Relaxed point defects in Ac2ZnO4 (P42/ncm)

Each is one defect in a periodic cell, named by the atoms that it adds and removes. Nearby atoms may have rearranged, and its site needn't be the most stable one. Unless it was free, the lattice is the bulk crystal's, which may come from another functional.

Ac in place of one Zn atom (Ac33O64Zn15, charge +1), relaxed in r2SCAN:
112
Lattice="11.2468 0 0 0 11.2468 0 0 0 13.2733" pbc="T T T"
O 4.212 4.211 0.004
Ac 10.991 11.004 0.041
Zn 0 5.687 0.067
O 7.3 9.938 0.052
Zn 5.684 11.242 0.068
O 9.789 1.679 0.248
O 1.645 9.771 0.228
Zn 8.496 8.48 0.642
O 9.745 9.744 1.71
Ac 2.934 0.123 1.846
Ac 0.137 2.936 1.85
Ac 5.546 2.898 1.8
Ac 2.908 5.548 1.795
Ac 8.307 5.489 1.879
Ac 5.528 8.302 1.867
Ac 8.146 0.331 1.953
Ac 0.324 8.145 1.954
O 5.628 0.175 2.336
O 2.764 2.754 2.313
O 0.137 5.634 2.334
O 0.529 0.526 2.388
O 5.573 5.579 2.358
O 2.894 8.093 2.445
O 8.074 2.88 2.469
O 7.874 7.835 2.525
O 8.518 0.001 4.332
O 5.374 2.923 4.295
O 11.083 2.974 4.265
O 2.904 5.375 4.288
O 8.641 5.409 4.322
O 0.032 8.538 4.332
O 5.444 8.655 4.308
O 2.968 11.077 4.26
Ac 8.48 8.48 4.749
Ac 0.03 0.019 4.76
Ac 5.517 0.004 4.841
Ac 2.829 2.828 4.833
Ac 0.008 5.512 4.843
Ac 5.534 5.525 4.842
Ac 8.483 2.855 4.874
Ac 2.858 8.481 4.861
O 7.049 7.045 6.433
Zn 8.433 0.008 6.503
O 1.374 1.37 6.467
O 7.001 1.417 6.519
Zn 8.442 5.622 6.492
O 1.426 7.002 6.532
O 9.849 7.024 6.547
Zn 0.016 8.432 6.512
Zn 5.627 8.437 6.488
Zn 5.607 2.812 6.645
O 7.019 4.231 6.618
Zn 2.815 5.603 6.646
O 4.236 7.013 6.583
O 7.028 9.84 6.588
O 4.188 1.401 6.653
O 9.843 1.399 6.687
O 1.404 4.185 6.66
O 1.408 9.839 6.695
O 9.853 9.851 6.706
Zn 0.002 2.783 6.782
O 4.218 4.215 6.774
O 9.842 4.21 6.793
O 4.214 9.84 6.767
Zn 2.788 11.245 6.775
Ac 8.392 8.381 8.34
Ac 5.676 0.013 8.368
Ac 2.795 2.787 8.449
Ac 8.363 2.797 8.431
Ac 0.01 5.684 8.367
Ac 5.694 5.697 8.433
Ac 2.835 8.358 8.42
Ac 11.216 11.21 8.419
O 8.222 0.148 8.92
O 0.088 8.214 8.909
O 2.698 0.152 9.009
O 0.16 2.662 9.012
O 5.78 2.686 8.975
O 2.728 5.788 8.972
O 8.295 5.788 8.999
O 5.679 8.255 8.99
O 11.127 5.632 10.845
O 8.377 8.53 10.778
O 10.784 10.766 10.839
O 5.636 11.074 10.843
O 8.572 2.817 10.911
O 3.046 3.049 10.856
O 5.587 5.558 10.91
O 2.741 8.56 10.915
Ac 0.069 8.231 11.262
Ac 8.224 11.215 11.261
Ac 5.609 2.883 11.417
Ac 11.163 3.029 11.415
Ac 2.892 5.597 11.417
Ac 3.026 11.153 11.418
Ac 8.455 5.821 11.466
Ac 5.808 8.438 11.457
O 1.396 1.383 12.766
Zn 2.794 2.787 13.014
Zn 8.394 2.903 13.038
O 6.977 1.458 13.113
Zn 5.653 5.64 13.121
O 1.489 6.951 13.15
Zn 2.911 8.388 13.092
O 4.207 1.386 13.189
O 1.388 4.196 13.2
O 7.006 4.241 13.216
O 9.778 4.426 13.245
O 4.264 7.007 13.198
O 7.086 7.061 13.204
O 9.972 7.351 13.249
O 4.4 9.783 13.255
